Relaxed structures from a DFT study of Ca on Ag's site at the top of the slip by 1/6[11-2] on (111) in Ag (Fm-3m)

They can include metastable forms and reference structures, such as a clean host or a free molecule. Learned potentials proposed many of the starting structures, and made any amorphous part.

A guest at one site (Ag107Ca), relaxed in r2SCAN with the slip held:
108
Lattice="8.7081 -5.0276 0 0 10.0552 0 0.7547 0.4357 21.4072" pbc="T T T"
Ag 5.813 -1.679 1.128
Ag 8.709 -1.675 1.133
Ag 1.45 0.837 1.132
Ag 4.354 0.836 1.13
Ag 7.257 0.838 1.135
Ag 5.797 3.347 1.125
Ag 2.901 3.353 1.13
Ag 8.707 3.352 1.133
Ag 1.452 5.874 1.128
Ag 4.355 5.866 1.135
Ag 7.256 5.864 1.133
Ag 2.904 8.38 1.133
Ag 8.707 -3.352 3.491
Ag 4.373 -0.849 3.479
Ag 7.265 -0.841 3.506
Ag 2.901 1.675 3.487
Ag 5.799 1.671 3.501
Ag 8.711 1.682 3.507
Ag 1.451 4.211 3.479
Ag 4.347 4.186 3.501
Ag 7.237 4.178 3.477
Ag 2.904 6.713 3.506
Ag 5.812 6.703 3.507
Ag 1.45 9.216 3.491
Ag 2.934 -0.019 5.828
Ag 1.451 2.55 5.828
Ag 8.674 5.008 5.825
Ag 7.285 -2.526 5.895
Ag 5.824 -0.017 5.86
Ag 8.716 0.017 5.873
Ag 4.33 2.5 5.878
Ag 7.234 2.502 5.858
Ag 5.784 5.014 5.858
Ag 2.897 5.052 5.86
Ag 4.372 7.54 5.873
Ag 1.455 7.572 5.895
Ag 4.437 0.834 8.234
Ag 5.795 3.345 8.245
Ag 8.649 3.287 8.238
Ag 2.941 3.425 8.234
Ag 7.171 5.847 8.238
Ag 5.816 -1.679 8.253
Ag 8.694 -1.623 8.282
Ca 1.449 0.837 8.318
Ag 7.263 0.827 8.251
Ag 1.454 5.876 8.253
Ag 4.347 5.876 8.251
Ag 2.942 8.341 8.282
Ag 6.572 -2.911 10.699
Ag 5.101 -0.405 10.698
Ag 7.994 -0.376 10.722
Ag 3.628 2.094 10.673
Ag 6.556 2.118 10.692
Ag 2.2 4.62 10.698
Ag 5.112 4.619 10.692
Ag 8.036 4.639 10.68
Ag 0.765 7.147 10.699
Ag 3.671 7.111 10.722
Ag 2.239 -0.459 10.823
Ag 0.723 2.169 10.823
Ag 5.105 -2.073 13.075
Ag 7.982 -2.061 13.124
Ag 0.748 0.432 13.102
Ag 3.669 0.446 13.102
Ag 6.557 0.447 13.075
Ag 2.221 2.954 13.102
Ag 5.114 2.952 13.058
Ag 8.013 2.95 13.066
Ag 0.757 5.457 13.075
Ag 3.665 5.455 13.075
Ag 6.561 5.464 13.066
Ag 2.206 7.943 13.124
Ag 5.112 1.282 15.447
Ag 8.015 1.274 15.444
Ag 3.666 3.786 15.447
Ag 6.561 3.788 15.436
Ag 5.111 6.304 15.444
Ag 8.007 -3.755 15.452
Ag 3.656 -1.24 15.453
Ag 6.549 -1.231 15.458
Ag 2.204 1.273 15.452
Ag 0.754 3.786 15.453
Ag 2.209 6.287 15.458
Ag 0.752 8.812 15.452
Ag 6.559 -2.913 17.814
Ag 2.204 -0.402 17.813
Ag 5.105 -0.399 17.816
Ag 8.011 -0.401 17.815
Ag 0.754 2.11 17.813
Ag 3.656 2.111 17.812
Ag 6.562 2.115 17.809
Ag 2.207 4.621 17.816
Ag 5.112 4.625 17.809
Ag 8.011 4.625 17.81
Ag 0.757 7.137 17.814
Ag 3.658 7.139 17.815
Ag 5.11 -2.077 20.178
Ag 8.014 -2.08 20.175
Ag 0.754 0.435 20.177
Ag 3.655 0.436 20.178
Ag 6.561 0.436 20.175
Ag 2.205 2.947 20.178
Ag 5.107 2.949 20.172
Ag 8.011 2.95 20.175
Ag 0.757 5.464 20.178
Ag 3.658 5.464 20.175
Ag 6.56 5.463 20.175
Ag 2.206 7.98 20.175

A guest at one site (Ag107Ca), relaxed in r2SCAN with the slip held:
108
Lattice="8.7081 -5.0276 0 0 10.0552 0 0.7547 0.4357 21.4072" pbc="T T T"
Ag 5.806 -1.668 1.136
Ag 8.715 -1.68 1.135
Ag 1.429 0.825 1.104
Ag 4.354 0.837 1.115
Ag 7.279 0.825 1.104
Ag 8.702 3.347 1.135
Ag 2.901 3.352 1.115
Ag 5.806 3.352 1.114
Ag 1.459 5.863 1.136
Ag 4.354 5.891 1.104
Ag 7.25 5.862 1.135
Ag 2.903 8.387 1.135
Ag 2.864 1.654 3.445
Ag 5.844 1.653 3.444
Ag 4.353 4.234 3.444
Ag 8.692 -3.364 3.497
Ag 4.355 -0.811 3.519
Ag 7.276 -0.844 3.498
Ag 8.724 1.663 3.497
Ag 1.475 4.177 3.519
Ag 7.232 4.176 3.517
Ag 2.907 6.724 3.498
Ag 5.802 6.723 3.497
Ag 1.432 9.21 3.497
Ag 7.255 -2.512 5.881
Ag 2.871 -0.056 5.882
Ag 5.836 -0.057 5.888
Ag 8.707 0.001 5.885
Ag 1.387 2.514 5.882
Ca 4.358 2.516 5.899
Ag 7.323 2.513 5.884
Ag 8.708 5.027 5.88
Ag 2.869 5.083 5.888
Ag 5.838 5.085 5.884
Ag 1.452 7.539 5.881
Ag 4.354 7.54 5.885
Ag 1.474 0.851 8.244
Ag 5.797 -1.695 8.278
Ag 8.686 -1.663 8.264
Ag 4.346 0.789 8.337
Ag 7.228 0.854 8.254
Ag 2.856 3.369 8.337
Ag 5.865 3.386 8.333
Ag 8.735 3.365 8.265
Ag 4.354 5.833 8.254
Ag 1.431 5.867 8.278
Ag 7.281 5.883 8.265
Ag 2.903 8.354 8.264
Ag 6.567 -2.922 10.709
Ag 2.209 -0.4 10.696
Ag 5.121 -0.426 10.747
Ag 8.014 -0.397 10.699
Ag 0.758 2.113 10.696
Ag 3.66 2.113 10.728
Ag 6.559 2.096 10.731
Ag 2.191 4.648 10.747
Ag 5.094 4.632 10.731
Ag 8.007 4.623 10.702
Ag 0.753 7.149 10.709
Ag 3.663 7.139 10.699
Ag 5.111 -2.089 13.085
Ag 8.014 -2.077 13.073
Ag 0.756 0.436 13.066
Ag 3.656 0.434 13.079
Ag 6.562 0.431 13.087
Ag 2.204 2.949 13.079
Ag 5.109 2.95 13.082
Ag 8.012 2.953 13.076
Ag 0.746 5.471 13.085
Ag 3.655 5.467 13.087
Ag 6.564 5.462 13.076
Ag 2.208 7.979 13.073
Ag 8.014 -3.755 15.438
Ag 3.659 -1.242 15.441
Ag 6.56 -1.242 15.445
Ag 2.206 1.273 15.438
Ag 5.107 1.275 15.441
Ag 8.009 1.276 15.445
Ag 0.754 3.789 15.441
Ag 3.658 3.786 15.441
Ag 6.56 3.787 15.441
Ag 2.205 6.303 15.445
Ag 5.11 6.298 15.445
Ag 0.755 8.818 15.438
Ag 6.561 -2.916 17.805
Ag 2.205 -0.402 17.804
Ag 5.108 -0.399 17.804
Ag 8.013 -0.401 17.806
Ag 0.754 2.11 17.804
Ag 3.657 2.111 17.804
Ag 6.559 2.112 17.807
Ag 2.208 4.623 17.804
Ag 5.108 4.624 17.807
Ag 8.01 4.624 17.802
Ag 0.755 7.14 17.805
Ag 3.659 7.14 17.806
Ag 5.109 -2.068 20.164
Ag 8.012 -2.078 20.172
Ag 0.746 0.431 20.162
Ag 3.655 0.436 20.168
Ag 6.562 0.436 20.168
Ag 2.205 2.947 20.168
Ag 5.108 2.949 20.166
Ag 8.012 2.948 20.168
Ag 0.764 5.459 20.164
Ag 3.658 5.465 20.168
Ag 6.56 5.465 20.168
Ag 2.206 7.977 20.172

A guest at one site (Ag107Ca), relaxed in r2SCAN with the slip held:
108
Lattice="8.7081 -5.0276 0 0 10.0552 0 0.7547 0.4357 21.4072" pbc="T T T"
Ag 5.824 -1.683 1.127
Ag 8.731 -1.689 1.146
Ag 1.411 0.815 1.071
Ag 4.393 0.815 1.071
Ag 7.272 0.826 1.127
Ag 5.783 3.339 1.146
Ag 8.69 3.344 1.127
Ag 2.902 3.397 1.071
Ag 1.455 5.885 1.127
Ag 4.351 5.885 1.127
Ag 7.241 5.854 1.127
Ag 2.903 8.405 1.146
Ag 8.643 -3.351 3.513
Ag 4.387 -0.895 3.514
Ag 7.257 -0.838 3.514
Ca 2.903 1.676 3.515
Ag 5.871 1.676 3.514
Ag 8.708 1.676 3.514
Ag 1.418 4.247 3.514
Ag 4.387 4.246 3.514
Ag 7.257 4.19 3.514
Ag 2.903 6.703 3.514
Ag 5.805 6.704 3.514
Ag 1.419 9.16 3.513
Ag 7.241 -2.501 5.9
Ag 5.782 0.013 5.881
Ag 8.689 0.007 5.901
Ag 7.273 2.526 5.9
Ag 2.903 5.001 5.881
Ag 5.824 5.035 5.9
Ag 8.731 5.041 5.881
Ag 1.454 7.522 5.9
Ag 4.35 7.521 5.901
Ag 2.903 -0.046 5.957
Ag 1.412 2.537 5.957
Ag 4.395 2.537 5.957
Ag 5.797 -1.674 8.263
Ag 8.685 -1.665 8.297
Ag 1.451 0.838 8.286
Ag 4.356 0.838 8.284
Ag 7.25 0.841 8.266
Ag 2.904 3.353 8.284
Ag 5.832 3.367 8.295
Ag 8.716 3.354 8.262
Ag 1.449 5.858 8.263
Ag 4.353 5.859 8.266
Ag 7.263 5.871 8.262
Ag 2.9 8.354 8.297
Ag 6.563 -2.915 10.703
Ag 2.208 -0.402 10.71
Ag 5.107 -0.407 10.706
Ag 8.007 -0.394 10.715
Ag 0.756 2.113 10.71
Ag 3.659 2.112 10.708
Ag 6.561 2.108 10.71
Ag 2.201 4.626 10.706
Ag 5.106 4.628 10.71
Ag 8.011 4.625 10.699
Ag 0.757 7.142 10.703
Ag 3.662 7.131 10.715
Ag 5.109 -2.079 13.074
Ag 8.012 -2.077 13.071
Ag 0.755 0.436 13.069
Ag 3.658 0.438 13.069
Ag 6.557 0.436 13.074
Ag 2.208 2.949 13.069
Ag 5.108 2.949 13.071
Ag 8.012 2.952 13.069
Ag 0.754 5.464 13.074
Ag 3.656 5.46 13.074
Ag 6.562 5.463 13.069
Ag 2.207 7.977 13.071
Ag 8.011 -3.755 15.433
Ag 3.657 -1.237 15.433
Ag 6.562 -1.239 15.435
Ag 2.206 1.274 15.433
Ag 5.107 1.274 15.436
Ag 8.011 1.273 15.433
Ag 0.757 3.785 15.433
Ag 3.657 3.786 15.436
Ag 6.558 3.786 15.432
Ag 2.207 6.302 15.435
Ag 5.108 6.301 15.433
Ag 0.754 8.816 15.433
Ag 6.56 -2.916 17.8
Ag 2.204 -0.401 17.797
Ag 5.11 -0.402 17.798
Ag 8.02 -0.406 17.793
Ag 0.754 2.109 17.797
Ag 3.657 2.111 17.796
Ag 6.561 2.11 17.797
Ag 2.207 4.627 17.798
Ag 5.108 4.627 17.797
Ag 8.003 4.621 17.792
Ag 0.755 7.139 17.8
Ag 3.658 7.149 17.793
Ag 0.732 0.423 20.141
Ag 6.582 0.422 20.141
Ag 3.657 5.489 20.141
Ag 5.11 -2.071 20.171
Ag 8.017 -2.082 20.17
Ag 3.658 0.434 20.151
Ag 8.006 2.945 20.171
Ag 2.205 2.95 20.151
Ag 5.11 2.95 20.151
Ag 0.761 5.461 20.171
Ag 6.554 5.46 20.171
Ag 2.206 7.984 20.17

A guest at one site (Ag107Ca), relaxed in r2SCAN with the slip held:
108
Lattice="8.7081 -5.0276 0 0 10.0552 0 0.7547 0.4357 21.4072" pbc="T T T"
Ag 5.805 -1.676 1.143
Ag 8.675 -1.619 1.143
Ca 1.451 0.838 1.143
Ag 4.419 0.838 1.143
Ag 7.257 0.838 1.143
Ag 8.676 3.295 1.143
Ag 2.935 3.408 1.143
Ag 5.805 3.352 1.143
Ag 1.451 5.866 1.143
Ag 4.354 5.866 1.143
Ag 7.192 5.866 1.143
Ag 2.936 8.322 1.143
Ag 4.331 -0.825 3.511
Ag 7.238 -0.831 3.53
Ag 5.821 1.688 3.53
Ag 8.711 1.657 3.53
Ag 1.451 4.164 3.511
Ag 4.372 4.197 3.53
Ag 7.279 4.203 3.511
Ag 2.899 6.684 3.53
Ag 5.79 6.716 3.53
Ag 8.669 -3.329 3.586
Ag 2.943 1.699 3.586
Ag 1.452 9.172 3.586
Ag 7.235 -2.5 5.923
Ag 2.904 -0.001 5.913
Ag 5.799 0.004 5.894
Ag 8.707 -0.007 5.893
Ag 1.451 2.516 5.913
Ag 4.377 2.527 5.923
Ag 7.263 2.517 5.893
Ag 2.903 5.021 5.894
Ag 5.811 5.032 5.893
Ag 8.707 5.027 5.913
Ag 1.452 7.516 5.923
Ag 4.348 7.544 5.893
Ag 5.797 -1.672 8.272
Ag 8.706 -1.676 8.268
Ag 1.451 0.838 8.269
Ag 4.355 0.84 8.267
Ag 7.256 0.838 8.265
Ag 8.71 3.35 8.267
Ag 2.905 3.351 8.267
Ag 5.815 3.357 8.273
Ag 1.45 5.856 8.272
Ag 4.354 5.865 8.265
Ag 7.256 5.868 8.267
Ag 2.902 8.378 8.268
Ag 6.56 -2.914 10.7
Ag 2.206 -0.401 10.698
Ag 5.106 -0.4 10.701
Ag 8.01 -0.403 10.7
Ag 0.756 2.111 10.698
Ag 3.657 2.111 10.699
Ag 6.561 2.112 10.701
Ag 2.206 4.623 10.701
Ag 5.11 4.626 10.701
Ag 8.012 4.626 10.697
Ag 0.756 7.138 10.7
Ag 3.656 7.139 10.7
Ag 5.11 -2.077 13.063
Ag 8.014 -2.08 13.062
Ag 0.755 0.436 13.062
Ag 3.656 0.436 13.065
Ag 6.56 0.435 13.063
Ag 2.206 2.948 13.065
Ag 5.107 2.948 13.062
Ag 8.011 2.95 13.063
Ag 0.756 5.464 13.063
Ag 3.657 5.464 13.063
Ag 6.56 5.462 13.063
Ag 2.205 7.98 13.062
Ag 8.011 -3.756 15.426
Ag 3.659 -1.24 15.426
Ag 6.568 -1.245 15.422
Ag 2.206 1.273 15.424
Ag 5.11 1.272 15.426
Ag 8.011 1.274 15.429
Ag 0.755 3.789 15.426
Ag 3.657 3.789 15.426
Ag 6.552 3.783 15.421
Ag 2.206 6.311 15.422
Ag 5.109 6.301 15.429
Ag 0.753 8.816 15.426
Ag 6.566 -2.92 17.8
Ag 2.206 -0.404 17.781
Ag 5.131 -0.415 17.77
Ag 8.018 -0.405 17.801
Ag 0.753 2.113 17.781
Ag 3.658 2.112 17.78
Ag 6.554 2.108 17.801
Ag 5.102 4.623 17.801
Ag 7.989 4.613 17.771
Ag 2.206 4.651 17.77
Ag 0.755 7.146 17.8
Ag 3.658 7.146 17.801
Ag 0.715 0.413 20.108
Ag 3.697 0.413 20.108
Ag 2.206 2.995 20.108
Ag 5.128 -2.085 20.163
Ag 8.034 -2.091 20.183
Ag 6.575 0.424 20.164
Ag 5.086 2.937 20.183
Ag 7.993 2.942 20.164
Ag 0.758 5.483 20.163
Ag 3.655 5.482 20.164
Ag 6.545 5.451 20.164
Ag 2.206 8.003 20.183

A guest at one site (Ag107Ca), relaxed in r2SCAN with the slip held:
108
Lattice="8.7081 -5.0276 0 0 10.0552 0 0.7547 0.4357 21.4072" pbc="T T T"
Ag 8.708 -1.702 1.14
Ag 5.828 3.365 1.14
Ag 2.88 8.392 1.14
Ag 5.786 -1.669 1.159
Ag 4.369 0.85 1.159
Ag 7.26 0.819 1.159
Ag 1.491 0.861 1.215
Ag 8.708 3.306 1.215
Ag 2.921 3.359 1.159
Ag 1.448 5.846 1.159
Ag 4.339 5.878 1.159
Ag 7.218 5.889 1.215
Ag 8.708 -3.35 3.542
Ag 4.348 -0.834 3.523
Ag 7.256 -0.845 3.523
Ag 5.812 1.679 3.522
Ag 1.452 4.183 3.523
Ag 4.36 4.194 3.522
Ag 7.256 4.189 3.543
Ag 2.896 6.706 3.523
Ag 1.453 9.216 3.542
Ag 2.925 1.689 3.552
Ag 8.709 1.65 3.553
Ag 5.783 6.717 3.553
Ag 7.255 -2.514 5.896
Ag 2.903 0.002 5.896
Ag 5.806 0 5.894
Ag 8.708 -0.009 5.901
Ag 1.453 2.513 5.896
Ag 4.362 2.519 5.901
Ag 7.257 2.512 5.896
Ag 2.903 5.028 5.894
Ag 5.804 5.029 5.896
Ag 8.708 5.028 5.898
Ag 1.451 7.54 5.896
Ag 4.346 7.546 5.901
Ag 5.804 -1.677 8.26
Ag 8.709 -1.679 8.262
Ag 1.451 0.838 8.261
Ag 4.354 0.839 8.26
Ag 7.258 0.837 8.262
Ag 2.904 3.352 8.26
Ag 5.807 3.353 8.261
Ag 8.708 3.353 8.257
Ag 1.45 5.865 8.26
Ag 4.354 5.867 8.262
Ag 7.258 5.865 8.257
Ag 2.9 8.381 8.262
Ag 6.562 -2.918 10.69
Ag 2.205 -0.401 10.694
Ag 5.109 -0.403 10.69
Ag 8.013 -0.402 10.692
Ag 0.755 2.11 10.694
Ag 3.656 2.111 10.691
Ag 6.559 2.112 10.692
Ag 2.205 4.626 10.69
Ag 5.108 4.625 10.692
Ag 8.012 4.625 10.691
Ag 0.754 7.142 10.69
Ag 3.658 7.14 10.692
Ag 5.117 -2.082 13.051
Ag 8.012 -2.077 13.056
Ag 0.754 0.436 13.054
Ag 3.659 0.435 13.056
Ag 6.56 0.435 13.058
Ag 5.1 2.945 13.051
Ag 2.206 2.951 13.056
Ag 8.009 2.95 13.056
Ag 0.755 5.473 13.051
Ag 3.657 5.463 13.058
Ag 6.56 5.461 13.056
Ag 2.207 7.977 13.056
Ag 8.01 -3.753 15.41
Ag 3.679 -1.253 15.399
Ag 6.566 -1.243 15.429
Ag 2.207 1.274 15.409
Ag 5.103 1.27 15.43
Ag 8.011 1.281 15.428
Ag 0.754 3.813 15.399
Ag 3.651 3.785 15.43
Ag 6.538 3.775 15.4
Ag 2.207 6.308 15.429
Ag 5.115 6.298 15.428
Ag 0.755 8.813 15.41
Ag 2.245 -0.425 17.737
Ag 0.754 2.157 17.737
Ag 7.971 4.602 17.737
Ag 6.583 -2.929 17.812
Ag 5.124 -0.414 17.793
Ag 8.015 -0.382 17.793
Ag 3.635 2.099 17.812
Ag 6.542 2.104 17.793
Ag 2.203 4.644 17.793
Ag 5.093 4.614 17.793
Ag 3.676 7.132 17.793
Ag 0.755 7.165 17.812
Ag 5.109 -2.078 20.18
Ag 7.978 -2.021 20.18
Ca 0.755 0.436 20.18
Ag 3.723 0.435 20.18
Ag 6.56 0.436 20.18
Ag 5.109 2.95 20.18
Ag 7.979 2.893 20.179
Ag 2.238 3.006 20.18
Ag 0.755 5.463 20.18
Ag 3.657 5.464 20.18
Ag 6.495 5.464 20.179
Ag 2.239 7.92 20.18
